Relaxed structures: Fm-3m TbN(100) on P42/mnm MnF2(100)

4 cells of TbN(100) on 3 of MnF2(100), with [001] along [010]; the film is strained by +0.4% and −1.6% in the plane and +0.5% along its normal. The learned potential PET-MAD placed the film on the substrate, for up to three pairs of terminations. DFT then relaxed up to 6 Å on each side of the interface, with the rest of the substrate held and the rest of the film rigid, and the same atoms of each slab alone.

The interface (48 F, 24 Mn, 36 N and 36 Tb atoms), relaxed in r2SCAN+rVV10:
144
Lattice="0 4.8354 0 -9.869 0 0 0 0 53.76" pbc="T T F"
F -6.579 1.47 6.54
F -3.29 1.47 6.54
F 0 1.47 6.54
Mn -8.224 2.418 7.489
Mn -4.935 2.418 7.489
Mn -1.645 2.418 7.489
F -6.579 3.366 8.437
F -3.29 3.366 8.437
F 0 3.366 8.437
F -8.224 0.948 8.958
F -4.935 0.948 8.958
F -1.645 0.948 8.958
Mn -6.579 0 9.906
Mn -3.29 0 9.906
Mn 0 0 9.906
F -8.224 3.887 10.854
F -4.935 3.887 10.854
F -1.645 3.887 10.854
F -6.579 1.47 11.376
F -3.29 1.47 11.376
F 0 1.47 11.376
Mn -8.224 2.418 12.324
Mn -4.935 2.418 12.324
Mn -1.645 2.418 12.324
F -6.579 3.366 13.272
F -3.29 3.366 13.272
F 0 3.366 13.272
F -8.224 0.948 13.794
F -4.935 0.948 13.794
F -1.645 0.948 13.794
Mn -6.579 0 14.742
Mn -3.29 0 14.742
Mn 0 0 14.742
F -8.224 3.887 15.69
F -4.935 3.887 15.69
F -1.645 3.887 15.69
F -6.579 1.47 16.211
F -3.29 1.47 16.211
F 0 1.47 16.211
Mn -8.224 2.418 17.159
Mn -4.935 2.418 17.159
Mn -1.645 2.418 17.159
F -6.579 3.366 18.108
F -3.29 3.366 18.108
F 0 3.366 18.108
F -8.224 0.948 18.629
F -4.935 0.948 18.629
F -1.645 0.948 18.629
Mn -6.579 0 19.577
Mn -3.29 0 19.577
Mn 0 0 19.577
F -4.947 3.831 20.49
F -1.633 3.83 20.487
F -8.224 3.86 20.48
F -9.849 1.427 21.119
F -6.595 1.43 21.118
F -3.292 1.397 21.104
Mn -4.967 2.374 22.008
Mn -1.614 2.37 22
Mn -8.221 2.515 22.041
F -3.288 3.399 22.726
F -6.557 3.52 22.892
F -0.022 3.517 22.881
F -4.795 0.976 23.641
F -1.784 0.976 23.634
F -8.223 1.165 23.575
Mn -3.288 4.46 24.406
Mn -6.484 0.111 24.495
Mn -0.089 0.107 24.469
F -5.013 3.56 25.079
F -1.561 3.562 25.076
F -8.228 4.305 25.311
N -5.783 0.46 27.423
N -0.819 0.461 27.434
Tb -5.75 2.847 27.38
Tb -0.849 2.848 27.38
Tb -8.236 0.437 27.479
Tb -3.299 0.447 27.542
N -8.234 2.755 27.591
N -3.298 2.835 27.573
N -3.301 0.431 29.832
N -8.233 0.411 29.884
Tb -5.789 0.428 29.87
Tb -0.811 0.428 29.871
Tb -8.235 2.846 29.871
Tb -3.299 2.85 29.883
N -5.759 2.855 29.856
N -0.84 2.856 29.859
Tb -8.234 0.425 32.339
N -5.767 0.425 32.339
Tb -3.3 0.425 32.339
N -0.832 0.425 32.339
N -8.234 2.843 32.339
Tb -5.767 2.843 32.339
N -3.3 2.843 32.339
Tb -0.832 2.843 32.339
N -8.234 0.425 34.809
Tb -5.767 0.425 34.809
N -3.3 0.425 34.809
Tb -0.832 0.425 34.809
Tb -8.234 2.843 34.809
N -5.767 2.843 34.809
Tb -3.3 2.843 34.809
N -0.832 2.843 34.809
Tb -8.234 0.425 37.28
N -5.767 0.425 37.28
Tb -3.3 0.425 37.28
N -0.832 0.425 37.28
N -8.234 2.843 37.28
Tb -5.767 2.843 37.28
N -3.3 2.843 37.28
Tb -0.832 2.843 37.28
N -8.234 0.425 39.751
Tb -5.767 0.425 39.751
N -3.3 0.425 39.751
Tb -0.832 0.425 39.751
Tb -8.234 2.843 39.751
N -5.767 2.843 39.751
Tb -3.3 2.843 39.751
N -0.832 2.843 39.751
Tb -8.234 0.425 42.221
N -5.767 0.425 42.221
Tb -3.3 0.425 42.221
N -0.832 0.425 42.221
N -8.234 2.843 42.221
Tb -5.767 2.843 42.221
N -3.3 2.843 42.221
Tb -0.832 2.843 42.221
N -8.239 0.425 44.687
Tb -5.763 0.424 44.67
N -3.304 0.425 44.687
Tb -0.829 0.424 44.67
Tb -8.23 2.841 44.67
N -5.771 2.842 44.687
Tb -3.296 2.841 44.67
N -0.837 2.842 44.687
N -5.77 0.422 47.016
N -0.835 0.422 47.016
N -8.237 2.84 47.016
N -3.303 2.84 47.016
Tb -8.235 0.421 47.053
Tb -3.3 0.421 47.053
Tb -5.767 2.839 47.053
Tb -0.833 2.839 47.053

The strained slab of Fm-3m TbN(100) alone (36 N and 36 Tb atoms), relaxed in r2SCAN+rVV10:
72
Lattice="0 4.8354 0 -9.869 0 0 0 0 33.6" pbc="T T F"
Tb -8.23 0.366 6.996
Tb -3.296 0.366 6.996
Tb -5.762 2.784 6.996
Tb -0.828 2.784 6.996
N -5.768 0.367 7.054
N -0.833 0.367 7.054
N -8.236 2.785 7.054
N -3.301 2.785 7.054
N -8.232 0.367 9.37
Tb -5.763 0.366 9.396
N -3.297 0.367 9.37
Tb -0.829 0.366 9.396
Tb -8.231 2.784 9.396
N -5.764 2.784 9.37
Tb -3.296 2.784 9.396
N -0.83 2.784 9.37
Tb -8.231 0.367 11.861
N -5.764 0.367 11.861
Tb -3.297 0.367 11.861
N -0.829 0.367 11.861
N -8.231 2.785 11.861
Tb -5.764 2.785 11.861
N -3.297 2.785 11.861
Tb -0.829 2.785 11.861
N -8.231 0.367 14.332
Tb -5.764 0.367 14.332
N -3.297 0.367 14.332
Tb -0.829 0.367 14.332
Tb -8.231 2.785 14.332
N -5.764 2.785 14.332
Tb -3.297 2.785 14.332
N -0.829 2.785 14.332
Tb -8.231 0.367 16.802
N -5.764 0.367 16.802
Tb -3.297 0.367 16.802
N -0.829 0.367 16.802
N -8.231 2.785 16.802
Tb -5.764 2.785 16.802
N -3.297 2.785 16.802
Tb -0.829 2.785 16.802
N -8.231 0.367 19.273
Tb -5.764 0.367 19.273
N -3.297 0.367 19.273
Tb -0.829 0.367 19.273
Tb -8.231 2.785 19.273
N -5.764 2.785 19.273
Tb -3.297 2.785 19.273
N -0.829 2.785 19.273
Tb -8.231 0.367 21.743
N -5.764 0.367 21.743
Tb -3.297 0.367 21.743
N -0.829 0.367 21.743
N -8.231 2.785 21.743
Tb -5.764 2.785 21.743
N -3.297 2.785 21.743
Tb -0.829 2.785 21.743
N -8.236 0.367 24.209
Tb -5.76 0.366 24.193
N -3.301 0.367 24.209
Tb -0.826 0.366 24.193
Tb -8.227 2.783 24.193
N -5.768 2.784 24.209
Tb -3.293 2.783 24.193
N -0.834 2.784 24.209
N -5.767 0.364 26.538
N -0.832 0.364 26.538
N -8.234 2.782 26.538
N -3.3 2.782 26.538
Tb -8.232 0.363 26.575
Tb -3.297 0.363 26.575
Tb -5.764 2.781 26.575
Tb -0.83 2.781 26.575
